Relaxed structures from a DFT study of these cases:
- a 2-atom Co cluster on bare ZrN(100)
- a single Co adatom on bare ZrN(100)
- a 3-atom Co cluster on bare ZrN(100)
- a 4-atom Co cluster on bare ZrN(100)
- a 5-atom Co cluster on bare ZrN(100)
- a 6-atom Co cluster on bare ZrN(100)

They can include metastable forms and reference structures, such as a clean host or a free molecule. Learned potentials proposed many of the starting structures, and made any amorphous part.

A slab (Co3N52Zr52, net moment 4.8 μB), relaxed in r2SCAN+rVV10 with the first 52 atoms held:
107
Lattice="11.6696 0 0 0 11.6696 0 0 0 25.4" pbc="T T F"
N 0 0 2
Zr 2.244 0.449 2
N 4.488 0.898 2
Zr 6.732 1.346 2
N 8.977 1.795 2
Zr 11.221 2.244 2
N 1.795 2.693 2
Zr 4.04 3.142 2
N 6.284 3.591 2
Zr 8.528 4.04 2
N 10.772 4.488 2
Zr 1.346 4.937 2
N 3.591 5.386 2
Zr 5.835 5.835 2
N 8.079 6.284 2
Zr 10.323 6.732 2
N 0.898 7.181 2
Zr 3.142 7.63 2
N 5.386 8.079 2
Zr 7.63 8.528 2
N 9.874 8.977 2
Zr 0.449 9.425 2
N 2.693 9.874 2
Zr 4.937 10.323 2
N 7.181 10.772 2
Zr 9.425 11.221 2
Zr 0 0 4.289
N 2.244 0.449 4.289
Zr 4.488 0.898 4.289
N 6.732 1.346 4.289
Zr 8.977 1.795 4.289
N 11.221 2.244 4.289
Zr 1.795 2.693 4.289
N 4.04 3.142 4.289
Zr 6.284 3.591 4.289
N 8.528 4.04 4.289
Zr 10.772 4.488 4.289
N 1.346 4.937 4.289
Zr 3.591 5.386 4.289
N 5.835 5.835 4.289
Zr 8.079 6.284 4.289
N 10.323 6.732 4.289
Zr 0.898 7.181 4.289
N 3.142 7.63 4.289
Zr 5.386 8.079 4.289
N 7.63 8.528 4.289
Zr 9.874 8.977 4.289
N 0.449 9.425 4.289
Zr 2.693 9.874 4.289
N 4.937 10.323 4.289
Zr 7.181 10.772 4.289
N 9.425 11.221 4.289
Zr 2.247 0.451 6.571
N 4.485 0.897 6.638
Zr 6.732 1.347 6.595
N 8.979 1.796 6.638
Zr 11.218 2.242 6.571
N 1.801 2.695 6.628
Zr 4.054 3.135 6.609
N 6.285 3.59 6.637
Zr 8.522 4.028 6.558
N 10.77 4.489 6.606
Zr 1.352 4.94 6.579
N 3.596 5.377 6.621
Zr 5.833 5.824 6.567
N 8.079 6.284 6.607
Zr 10.327 6.74 6.58
N 0.898 7.181 6.596
Zr 3.138 7.622 6.58
N 5.386 8.079 6.607
Zr 7.632 8.539 6.567
N 9.869 8.986 6.621
Zr 0.444 9.422 6.579
N 2.695 9.874 6.606
Zr 4.943 10.334 6.558
N 7.18 10.773 6.637
Zr 9.411 11.228 6.609
N 11.664 11.668 6.628
N 6.733 1.347 8.742
Zr 1.759 2.702 8.8
Zr 10.784 4.521 8.774
Zr 3.574 5.42 8.802
Zr 8.089 6.305 8.771
Zr 0.898 7.181 8.779
Zr 5.376 8.057 8.771
Zr 9.891 8.943 8.802
Zr 2.681 9.842 8.774
Zr 0.037 11.66 8.8
N 2.237 0.435 8.904
Zr 4.441 0.844 8.895
Zr 9.024 1.849 8.895
N 11.228 2.258 8.904
N 4.01 3.163 8.88
Zr 6.32 3.651 8.895
N 8.542 4.061 8.866
N 1.349 4.94 8.922
N 5.844 5.845 8.898
N 10.327 6.736 8.937
N 3.138 7.627 8.937
N 7.621 8.518 8.898
N 0.446 9.423 8.922
N 4.923 10.301 8.866
Zr 7.145 10.712 8.895
N 9.455 11.2 8.88
Co 6.733 1.347 10.645
Co 8.736 0.005 10.674
Co 4.73 2.687 10.675

A slab (Co3N52Zr52, net moment 3.4 μB), relaxed in RPBE with the first 52 atoms held:
107
Lattice="11.6696 0 0 0 11.6696 0 0 0 25.4" pbc="T T F"
N 0 0 2
Zr 2.244 0.449 2
N 4.488 0.898 2
Zr 6.732 1.346 2
N 8.977 1.795 2
Zr 11.221 2.244 2
N 1.795 2.693 2
Zr 4.04 3.142 2
N 6.284 3.591 2
Zr 8.528 4.04 2
N 10.772 4.488 2
Zr 1.346 4.937 2
N 3.591 5.386 2
Zr 5.835 5.835 2
N 8.079 6.284 2
Zr 10.323 6.732 2
N 0.898 7.181 2
Zr 3.142 7.63 2
N 5.386 8.079 2
Zr 7.63 8.528 2
N 9.874 8.977 2
Zr 0.449 9.425 2
N 2.693 9.874 2
Zr 4.937 10.323 2
N 7.181 10.772 2
Zr 9.425 11.221 2
Zr 0 0 4.289
N 2.244 0.449 4.289
Zr 4.488 0.898 4.289
N 6.732 1.346 4.289
Zr 8.977 1.795 4.289
N 11.221 2.244 4.289
Zr 1.795 2.693 4.289
N 4.04 3.142 4.289
Zr 6.284 3.591 4.289
N 8.528 4.04 4.289
Zr 10.772 4.488 4.289
N 1.346 4.937 4.289
Zr 3.591 5.386 4.289
N 5.835 5.835 4.289
Zr 8.079 6.284 4.289
N 10.323 6.732 4.289
Zr 0.898 7.181 4.289
N 3.142 7.63 4.289
Zr 5.386 8.079 4.289
N 7.63 8.528 4.289
Zr 9.874 8.977 4.289
N 0.449 9.425 4.289
Zr 2.693 9.874 4.289
N 4.937 10.323 4.289
Zr 7.181 10.772 4.289
N 9.425 11.221 4.289
N 11.666 0.001 6.639
Zr 2.247 0.449 6.602
Zr 6.731 1.34 6.6
N 8.974 1.796 6.631
Zr 11.221 2.252 6.614
N 1.794 2.693 6.632
Zr 4.037 3.14 6.618
N 6.285 3.588 6.639
Zr 8.533 4.042 6.617
N 10.774 4.494 6.63
Zr 1.343 4.939 6.613
Zr 5.835 5.834 6.591
Zr 10.328 6.735 6.616
Zr 3.141 7.64 6.649
N 5.387 8.07 6.647
Zr 7.625 8.536 6.647
Zr 0.454 9.426 6.608
Zr 9.416 11.219 6.605
N 4.489 0.895 6.666
N 3.59 5.388 6.655
N 8.08 6.288 6.654
N 0.901 7.185 6.674
N 9.874 8.98 6.673
N 2.689 9.878 6.676
Zr 4.939 10.316 6.656
N 7.182 10.775 6.675
Zr 11.65 0.032 8.826
Zr 8.992 1.824 8.828
Zr 1.78 2.695 8.83
Zr 6.293 3.587 8.828
Zr 10.778 4.478 8.833
N 4.925 10.378 8.847
Zr 4.475 0.948 8.883
Zr 3.584 5.33 8.865
N 5.844 5.794 8.927
Zr 8.109 6.238 8.864
Zr 0.876 7.166 8.889
N 3.119 7.58 8.887
Zr 5.403 7.987 8.938
N 7.669 8.489 8.888
Zr 9.895 8.988 8.884
N 2.231 0.462 8.971
N 6.742 1.357 8.966
N 11.222 2.252 9.009
N 4.04 3.14 9.026
N 8.53 4.034 9.017
N 1.338 4.936 8.99
N 10.332 6.732 8.996
N 0.428 9.446 8.965
Zr 2.636 9.925 8.962
Zr 7.214 10.837 8.961
N 9.435 11.246 8.96
Co 3.432 8.12 10.664
Co 7.169 8.867 10.665
Co 5.023 9.89 10.669

A slab (Co4N52Zr52, net moment 6 μB), relaxed in r2SCAN+rVV10 with the first 52 atoms held:
108
Lattice="11.6696 0 0 0 11.6696 0 0 0 25.4" pbc="T T F"
N 0 0 2
Zr 2.244 0.449 2
N 4.488 0.898 2
Zr 6.732 1.346 2
N 8.977 1.795 2
Zr 11.221 2.244 2
N 1.795 2.693 2
Zr 4.04 3.142 2
N 6.284 3.591 2
Zr 8.528 4.04 2
N 10.772 4.488 2
Zr 1.346 4.937 2
N 3.591 5.386 2
Zr 5.835 5.835 2
N 8.079 6.284 2
Zr 10.323 6.732 2
N 0.898 7.181 2
Zr 3.142 7.63 2
N 5.386 8.079 2
Zr 7.63 8.528 2
N 9.874 8.977 2
Zr 0.449 9.425 2
N 2.693 9.874 2
Zr 4.937 10.323 2
N 7.181 10.772 2
Zr 9.425 11.221 2
Zr 0 0 4.289
N 2.244 0.449 4.289
Zr 4.488 0.898 4.289
N 6.732 1.346 4.289
Zr 8.977 1.795 4.289
N 11.221 2.244 4.289
Zr 1.795 2.693 4.289
N 4.04 3.142 4.289
Zr 6.284 3.591 4.289
N 8.528 4.04 4.289
Zr 10.772 4.488 4.289
N 1.346 4.937 4.289
Zr 3.591 5.386 4.289
N 5.835 5.835 4.289
Zr 8.079 6.284 4.289
N 10.323 6.732 4.289
Zr 0.898 7.181 4.289
N 3.142 7.63 4.289
Zr 5.386 8.079 4.289
N 7.63 8.528 4.289
Zr 9.874 8.977 4.289
N 0.449 9.425 4.289
Zr 2.693 9.874 4.289
N 4.937 10.323 4.289
Zr 7.181 10.772 4.289
N 9.425 11.221 4.289
N 4.488 0.898 6.524
N 11.666 -0.001 6.637
Zr 2.231 0.446 6.59
Zr 6.746 1.349 6.59
N 8.981 1.796 6.637
Zr 11.225 2.247 6.572
N 1.794 2.693 6.648
Zr 4.036 3.155 6.59
N 6.284 3.592 6.648
Zr 8.526 4.04 6.573
N 10.771 4.485 6.611
Zr 1.346 4.935 6.573
N 3.59 5.39 6.636
Zr 5.837 5.831 6.572
N 8.075 6.284 6.61
Zr 10.323 6.732 6.576
N 0.901 7.18 6.61
Zr 3.139 7.634 6.572
N 5.386 8.075 6.636
Zr 7.631 8.53 6.573
N 9.875 8.98 6.61
Zr 0.451 9.424 6.573
N 2.693 9.873 6.648
Zr 4.94 10.31 6.59
N 7.183 10.772 6.648
Zr 9.421 11.218 6.572
Zr 4.488 0.898 8.723
N 2.194 0.439 8.818
N 6.783 1.356 8.819
Zr 9.009 1.81 8.811
N 4.03 3.192 8.819
Zr 10.763 4.506 8.776
Zr 3.576 5.418 8.811
Zr 8.096 6.292 8.776
Zr 0.881 7.173 8.776
Zr 5.4 8.047 8.811
Zr 9.883 8.959 8.776
N 4.947 10.273 8.819
Zr 11.638 11.655 8.811
N 11.217 2.253 8.904
Zr 1.755 2.72 8.897
Zr 6.311 3.631 8.896
N 8.534 4.049 8.9
N 1.337 4.943 8.9
N 5.843 5.838 8.904
N 10.323 6.732 8.923
N 3.133 7.627 8.905
N 7.639 8.522 8.9
N 0.443 9.416 8.9
Zr 2.666 9.834 8.896
Zr 7.221 10.744 8.897
N 9.429 11.212 8.904
Co 2.825 0.564 10.627
Co 6.152 1.232 10.627
Co 4.154 2.559 10.628
Co 4.822 10.906 10.628

A slab (Co4N52Zr52, net moment 5.8 μB), relaxed in r2SCAN+rVV10 with the first 52 atoms held:
108
Lattice="11.6696 0 0 0 11.6696 0 0 0 25.4" pbc="T T F"
N 0 0 2
Zr 2.244 0.449 2
N 4.488 0.898 2
Zr 6.732 1.346 2
N 8.977 1.795 2
Zr 11.221 2.244 2
N 1.795 2.693 2
Zr 4.04 3.142 2
N 6.284 3.591 2
Zr 8.528 4.04 2
N 10.772 4.488 2
Zr 1.346 4.937 2
N 3.591 5.386 2
Zr 5.835 5.835 2
N 8.079 6.284 2
Zr 10.323 6.732 2
N 0.898 7.181 2
Zr 3.142 7.63 2
N 5.386 8.079 2
Zr 7.63 8.528 2
N 9.874 8.977 2
Zr 0.449 9.425 2
N 2.693 9.874 2
Zr 4.937 10.323 2
N 7.181 10.772 2
Zr 9.425 11.221 2
Zr 0 0 4.289
N 2.244 0.449 4.289
Zr 4.488 0.898 4.289
N 6.732 1.346 4.289
Zr 8.977 1.795 4.289
N 11.221 2.244 4.289
Zr 1.795 2.693 4.289
N 4.04 3.142 4.289
Zr 6.284 3.591 4.289
N 8.528 4.04 4.289
Zr 10.772 4.488 4.289
N 1.346 4.937 4.289
Zr 3.591 5.386 4.289
N 5.835 5.835 4.289
Zr 8.079 6.284 4.289
N 10.323 6.732 4.289
Zr 0.898 7.181 4.289
N 3.142 7.63 4.289
Zr 5.386 8.079 4.289
N 7.63 8.528 4.289
Zr 9.874 8.977 4.289
N 0.449 9.425 4.289
Zr 2.693 9.874 4.289
N 4.937 10.323 4.289
Zr 7.181 10.772 4.289
N 9.425 11.221 4.289
N 4.488 0.898 6.526
N 11.664 -0.001 6.639
Zr 2.234 0.447 6.59
Zr 6.743 1.349 6.59
N 8.982 1.797 6.639
Zr 11.225 2.246 6.573
Zr 4.037 3.152 6.59
Zr 8.524 4.039 6.573
N 10.771 4.486 6.608
Zr 1.347 4.933 6.573
N 3.59 5.391 6.639
Zr 5.837 5.831 6.573
N 8.077 6.285 6.608
Zr 10.323 6.732 6.584
N 0.9 7.18 6.608
Zr 3.14 7.634 6.572
N 5.387 8.074 6.639
Zr 7.63 8.532 6.574
N 9.876 8.979 6.608
Zr 0.453 9.426 6.573
Zr 4.939 10.312 6.59
Zr 9.421 11.219 6.572
N 1.792 2.695 6.654
N 6.285 3.594 6.654
N 2.691 9.871 6.654
N 7.185 10.77 6.654
Zr 4.488 0.898 8.731
N 2.195 0.438 8.81
N 6.782 1.357 8.81
Zr 9.008 1.812 8.82
N 4.029 3.191 8.811
Zr 10.76 4.51 8.781
Zr 3.574 5.417 8.82
Zr 8.101 6.295 8.781
Zr 0.876 7.17 8.781
Zr 5.402 8.048 8.82
Zr 9.886 8.955 8.781
N 4.948 10.274 8.811
Zr 11.639 11.653 8.82
N 11.217 2.252 8.906
Zr 1.751 2.72 8.907
Zr 6.311 3.635 8.907
N 8.531 4.048 8.905
N 1.338 4.94 8.905
N 5.842 5.839 8.906
N 10.323 6.732 8.944
N 3.135 7.626 8.906
N 7.639 8.525 8.905
N 0.446 9.417 8.905
Zr 2.666 9.83 8.907
Zr 7.225 10.744 8.907
N 9.43 11.213 8.906
Co 2.816 0.562 10.622
Co 6.161 1.234 10.622
Co 4.153 2.569 10.622
Co 4.824 10.896 10.622

A slab (Co4N52Zr52, net moment 5.8 μB), relaxed in r2SCAN+rVV10 with the first 52 atoms held:
108
Lattice="11.6696 0 0 0 11.6696 0 0 0 25.4" pbc="T T F"
N 0 0 2
Zr 2.244 0.449 2
N 4.488 0.898 2
Zr 6.732 1.346 2
N 8.977 1.795 2
Zr 11.221 2.244 2
N 1.795 2.693 2
Zr 4.04 3.142 2
N 6.284 3.591 2
Zr 8.528 4.04 2
N 10.772 4.488 2
Zr 1.346 4.937 2
N 3.591 5.386 2
Zr 5.835 5.835 2
N 8.079 6.284 2
Zr 10.323 6.732 2
N 0.898 7.181 2
Zr 3.142 7.63 2
N 5.386 8.079 2
Zr 7.63 8.528 2
N 9.874 8.977 2
Zr 0.449 9.425 2
N 2.693 9.874 2
Zr 4.937 10.323 2
N 7.181 10.772 2
Zr 9.425 11.221 2
Zr 0 0 4.289
N 2.244 0.449 4.289
Zr 4.488 0.898 4.289
N 6.732 1.346 4.289
Zr 8.977 1.795 4.289
N 11.221 2.244 4.289
Zr 1.795 2.693 4.289
N 4.04 3.142 4.289
Zr 6.284 3.591 4.289
N 8.528 4.04 4.289
Zr 10.772 4.488 4.289
N 1.346 4.937 4.289
Zr 3.591 5.386 4.289
N 5.835 5.835 4.289
Zr 8.079 6.284 4.289
N 10.323 6.732 4.289
Zr 0.898 7.181 4.289
N 3.142 7.63 4.289
Zr 5.386 8.079 4.289
N 7.63 8.528 4.289
Zr 9.874 8.977 4.289
N 0.449 9.425 4.289
Zr 2.693 9.874 4.289
N 4.937 10.323 4.289
Zr 7.181 10.772 4.289
N 9.425 11.221 4.289
Zr 5.831 5.834 6.547
N 0 0.003 6.617
Zr 2.253 0.451 6.581
N 4.5 0.894 6.605
Zr 6.738 1.343 6.57
Zr 11.216 2.254 6.568
N 1.792 2.697 6.607
Zr 4.043 3.135 6.576
N 6.288 3.589 6.647
Zr 8.537 4.039 6.6
N 10.775 4.489 6.645
Zr 1.335 4.938 6.565
N 3.586 5.385 6.619
N 8.062 6.281 6.609
Zr 10.311 6.731 6.612
Zr 3.14 7.635 6.569
N 5.387 8.08 6.646
Zr 7.641 8.535 6.601
N 9.88 8.98 6.648
Zr 0.444 9.418 6.568
N 2.693 9.874 6.61
Zr 4.942 10.326 6.57
Zr 9.425 11.215 6.569
N 8.98 1.793 6.659
N 0.894 7.179 6.653
N 7.185 10.773 6.659
Zr 0.03 0.017 8.776
Zr 4.479 0.892 8.78
Zr 1.822 2.677 8.775
N 8.519 4.012 8.77
Zr 3.588 5.376 8.778
N 5.771 5.819 8.81
N 10.383 6.745 8.761
Zr 0.938 7.192 8.849
N 7.612 8.551 8.769
Zr 2.696 9.892 8.778
N 2.251 0.448 8.939
N 6.738 1.336 8.902
Zr 8.992 1.783 8.859
N 11.25 2.237 8.873
N 4.038 3.142 8.938
Zr 6.245 3.561 8.852
Zr 10.818 4.473 8.914
N 1.353 4.93 8.881
Zr 7.951 6.259 8.884
N 3.14 7.629 8.934
Zr 5.336 8.091 8.851
Zr 9.914 9.011 8.916
N 0.461 9.438 8.885
N 4.938 10.33 8.9
Zr 7.176 10.788 8.863
N 9.45 11.243 8.879
Co 8.701 4.425 10.603
Co 9.849 6.64 10.559
Co 7.934 8.242 10.602
Co 8.072 6.285 11.835

A slab (Co4N52Zr52, net moment 4.2 μB), relaxed in RPBE with the first 52 atoms held:
108
Lattice="11.6696 0 0 0 11.6696 0 0 0 25.4" pbc="T T F"
N 0 0 2
Zr 2.244 0.449 2
N 4.488 0.898 2
Zr 6.732 1.346 2
N 8.977 1.795 2
Zr 11.221 2.244 2
N 1.795 2.693 2
Zr 4.04 3.142 2
N 6.284 3.591 2
Zr 8.528 4.04 2
N 10.772 4.488 2
Zr 1.346 4.937 2
N 3.591 5.386 2
Zr 5.835 5.835 2
N 8.079 6.284 2
Zr 10.323 6.732 2
N 0.898 7.181 2
Zr 3.142 7.63 2
N 5.386 8.079 2
Zr 7.63 8.528 2
N 9.874 8.977 2
Zr 0.449 9.425 2
N 2.693 9.874 2
Zr 4.937 10.323 2
N 7.181 10.772 2
Zr 9.425 11.221 2
Zr 0 0 4.289
N 2.244 0.449 4.289
Zr 4.488 0.898 4.289
N 6.732 1.346 4.289
Zr 8.977 1.795 4.289
N 11.221 2.244 4.289
Zr 1.795 2.693 4.289
N 4.04 3.142 4.289
Zr 6.284 3.591 4.289
N 8.528 4.04 4.289
Zr 10.772 4.488 4.289
N 1.346 4.937 4.289
Zr 3.591 5.386 4.289
N 5.835 5.835 4.289
Zr 8.079 6.284 4.289
N 10.323 6.732 4.289
Zr 0.898 7.181 4.289
N 3.142 7.63 4.289
Zr 5.386 8.079 4.289
N 7.63 8.528 4.289
Zr 9.874 8.977 4.289
N 0.449 9.425 4.289
Zr 2.693 9.874 4.289
N 4.937 10.323 4.289
Zr 7.181 10.772 4.289
N 9.425 11.221 4.289
Zr 2.234 0.447 6.629
N 4.488 0.898 6.563
Zr 6.743 1.348 6.629
Zr 11.223 2.245 6.611
Zr 4.038 3.152 6.629
Zr 8.525 4.04 6.613
N 10.771 4.486 6.637
Zr 1.346 4.934 6.613
Zr 5.836 5.833 6.611
N 8.077 6.285 6.637
Zr 10.323 6.732 6.617
N 0.9 7.18 6.637
Zr 3.141 7.632 6.611
Zr 7.63 8.53 6.613
N 9.875 8.979 6.637
Zr 0.451 9.425 6.613
Zr 4.939 10.313 6.629
Zr 9.424 11.22 6.611
N 11.666 -0.001 6.673
N 8.98 1.796 6.673
N 1.791 2.694 6.674
N 6.285 3.595 6.674
N 3.59 5.389 6.672
N 5.386 8.075 6.673
N 2.692 9.87 6.674
N 7.185 10.771 6.674
Zr 4.488 0.898 8.791
Zr 10.76 4.51 8.835
Zr 8.1 6.295 8.835
Zr 0.876 7.17 8.835
Zr 9.886 8.955 8.835
N 2.193 0.439 8.873
N 6.784 1.357 8.873
Zr 9.001 1.811 8.884
Zr 1.744 2.726 8.938
N 4.029 3.193 8.873
Zr 6.316 3.642 8.938
Zr 3.575 5.41 8.884
Zr 5.402 8.055 8.884
Zr 2.66 9.823 8.938
N 4.947 10.272 8.873
Zr 7.232 10.739 8.938
Zr 11.645 11.654 8.884
N 11.212 2.252 8.988
N 8.535 4.051 8.99
N 1.335 4.944 8.99
N 5.843 5.843 8.988
N 10.323 6.732 9.01
N 3.134 7.622 8.988
N 7.642 8.52 8.99
N 0.442 9.414 8.99
N 9.434 11.213 8.988
Co 2.81 0.562 10.668
Co 6.167 1.234 10.668
Co 4.153 2.575 10.668
Co 4.824 10.89 10.668

A slab (Co4N52Zr52, net moment 4 μB), relaxed in RPBE with the first 52 atoms held:
108
Lattice="11.6696 0 0 0 11.6696 0 0 0 25.4" pbc="T T F"
N 0 0 2
Zr 2.244 0.449 2
N 4.488 0.898 2
Zr 6.732 1.346 2
N 8.977 1.795 2
Zr 11.221 2.244 2
N 1.795 2.693 2
Zr 4.04 3.142 2
N 6.284 3.591 2
Zr 8.528 4.04 2
N 10.772 4.488 2
Zr 1.346 4.937 2
N 3.591 5.386 2
Zr 5.835 5.835 2
N 8.079 6.284 2
Zr 10.323 6.732 2
N 0.898 7.181 2
Zr 3.142 7.63 2
N 5.386 8.079 2
Zr 7.63 8.528 2
N 9.874 8.977 2
Zr 0.449 9.425 2
N 2.693 9.874 2
Zr 4.937 10.323 2
N 7.181 10.772 2
Zr 9.425 11.221 2
Zr 0 0 4.289
N 2.244 0.449 4.289
Zr 4.488 0.898 4.289
N 6.732 1.346 4.289
Zr 8.977 1.795 4.289
N 11.221 2.244 4.289
Zr 1.795 2.693 4.289
N 4.04 3.142 4.289
Zr 6.284 3.591 4.289
N 8.528 4.04 4.289
Zr 10.772 4.488 4.289
N 1.346 4.937 4.289
Zr 3.591 5.386 4.289
N 5.835 5.835 4.289
Zr 8.079 6.284 4.289
N 10.323 6.732 4.289
Zr 0.898 7.181 4.289
N 3.142 7.63 4.289
Zr 5.386 8.079 4.289
N 7.63 8.528 4.289
Zr 9.874 8.977 4.289
N 0.449 9.425 4.289
Zr 2.693 9.874 4.289
N 4.937 10.323 4.289
Zr 7.181 10.772 4.289
N 9.425 11.221 4.289
N 0 0.003 6.641
Zr 2.252 0.45 6.617
N 4.497 0.894 6.632
Zr 6.735 1.343 6.61
Zr 11.219 2.252 6.606
N 1.794 2.696 6.631
Zr 4.042 3.136 6.615
Zr 8.534 4.042 6.644
Zr 1.339 4.938 6.602
N 3.589 5.386 6.643
Zr 5.834 5.835 6.585
N 8.067 6.282 6.643
Zr 3.14 7.634 6.612
Zr 7.637 8.53 6.645
Zr 0.448 9.422 6.605
N 2.694 9.875 6.635
Zr 4.941 10.326 6.611
Zr 9.425 11.216 6.607
N 8.979 1.794 6.684
N 6.287 3.589 6.676
N 10.774 4.489 6.675
Zr 10.314 6.731 6.661
N 0.894 7.18 6.675
N 5.386 8.079 6.675
N 9.878 8.98 6.677
N 7.184 10.772 6.684
Zr 0.031 0.018 8.828
Zr 4.478 0.893 8.833
Zr 1.822 2.679 8.828
N 8.511 3.996 8.837
Zr 3.585 5.375 8.829
N 10.379 6.744 8.847
N 7.599 8.564 8.836
Zr 2.695 9.891 8.832
Zr 8.99 1.781 8.907
Zr 6.245 3.562 8.899
N 5.779 5.822 8.889
Zr 0.946 7.194 8.892
Zr 5.335 8.089 8.9
Zr 7.171 10.788 8.91
N 2.252 0.448 9.012
N 6.734 1.336 8.98
N 11.248 2.236 8.959
N 4.039 3.141 9.018
Zr 10.832 4.465 8.956
N 1.356 4.929 8.971
Zr 7.973 6.263 8.957
N 3.145 7.63 9.02
Zr 9.923 9.022 8.957
N 0.462 9.44 8.973
N 4.934 10.333 8.98
N 9.448 11.241 8.963
Co 8.704 4.438 10.638
Co 7.941 8.229 10.638
Co 9.894 6.651 10.662
Co 8.075 6.285 11.92

A slab (Co5N52Zr52, net moment 8.1 μB), relaxed in r2SCAN+rVV10 with the first 52 atoms held:
109
Lattice="11.6696 0 0 0 11.6696 0 0 0 25.4" pbc="T T F"
N 0 0 2
Zr 2.244 0.449 2
N 4.488 0.898 2
Zr 6.732 1.346 2
N 8.977 1.795 2
Zr 11.221 2.244 2
N 1.795 2.693 2
Zr 4.04 3.142 2
N 6.284 3.591 2
Zr 8.528 4.04 2
N 10.772 4.488 2
Zr 1.346 4.937 2
N 3.591 5.386 2
Zr 5.835 5.835 2
N 8.079 6.284 2
Zr 10.323 6.732 2
N 0.898 7.181 2
Zr 3.142 7.63 2
N 5.386 8.079 2
Zr 7.63 8.528 2
N 9.874 8.977 2
Zr 0.449 9.425 2
N 2.693 9.874 2
Zr 4.937 10.323 2
N 7.181 10.772 2
Zr 9.425 11.221 2
Zr 0 0 4.289
N 2.244 0.449 4.289
Zr 4.488 0.898 4.289
N 6.732 1.346 4.289
Zr 8.977 1.795 4.289
N 11.221 2.244 4.289
Zr 1.795 2.693 4.289
N 4.04 3.142 4.289
Zr 6.284 3.591 4.289
N 8.528 4.04 4.289
Zr 10.772 4.488 4.289
N 1.346 4.937 4.289
Zr 3.591 5.386 4.289
N 5.835 5.835 4.289
Zr 8.079 6.284 4.289
N 10.323 6.732 4.289
Zr 0.898 7.181 4.289
N 3.142 7.63 4.289
Zr 5.386 8.079 4.289
N 7.63 8.528 4.289
Zr 9.874 8.977 4.289
N 0.449 9.425 4.289
Zr 2.693 9.874 4.289
N 4.937 10.323 4.289
Zr 7.181 10.772 4.289
N 9.425 11.221 4.289
N -0.001 0.001 6.613
Zr 2.248 0.451 6.568
N 4.487 0.895 6.639
Zr 6.735 1.337 6.572
N 8.98 1.796 6.605
Zr 11.221 2.258 6.568
Zr 4.032 3.148 6.568
N 6.282 3.59 6.615
Zr 8.54 4.033 6.572
N 10.783 4.494 6.647
Zr 1.353 4.948 6.61
N 3.599 5.384 6.638
Zr 5.822 5.834 6.561
N 8.082 6.285 6.615
Zr 10.342 6.727 6.561
N 0.897 7.188 6.636
Zr 3.141 7.627 6.599
N 5.386 8.071 6.635
Zr 7.62 8.533 6.564
N 9.876 8.971 6.616
Zr 0.457 9.417 6.56
N 2.685 9.876 6.639
Zr 4.929 10.307 6.62
N 7.168 10.766 6.629
Zr 9.414 11.226 6.575
N 1.796 2.697 6.654
N 3.126 7.605 8.736
Zr 11.636 0.014 8.768
Zr 4.496 0.928 8.811
Zr 8.973 1.793 8.773
Zr 6.312 3.579 8.771
N 1.339 4.93 8.759
Zr 8.101 6.272 8.765
N 10.303 6.746 8.849
Zr 9.858 8.986 8.77
Zr 7.212 10.78 8.817
N 2.216 0.468 8.888
N 6.735 1.345 8.906
N 11.212 2.243 8.882
Zr 1.79 2.673 8.86
N 4.069 3.126 8.86
N 8.539 4.035 8.922
Zr 10.749 4.481 8.86
Zr 3.636 5.348 8.95
N 5.872 5.812 8.852
Zr 0.852 7.209 8.945
Zr 5.453 8.023 8.896
N 7.653 8.509 8.881
N 0.414 9.452 8.851
Zr 2.617 9.918 8.902
N 4.953 10.347 8.855
N 9.421 11.227 8.924
Co 1.519 5.191 10.562
Co 3.341 7.919 10.6
Co 4.593 9.789 10.629
Co 3.325 5.923 11.721
Co 1.474 7.179 11.703
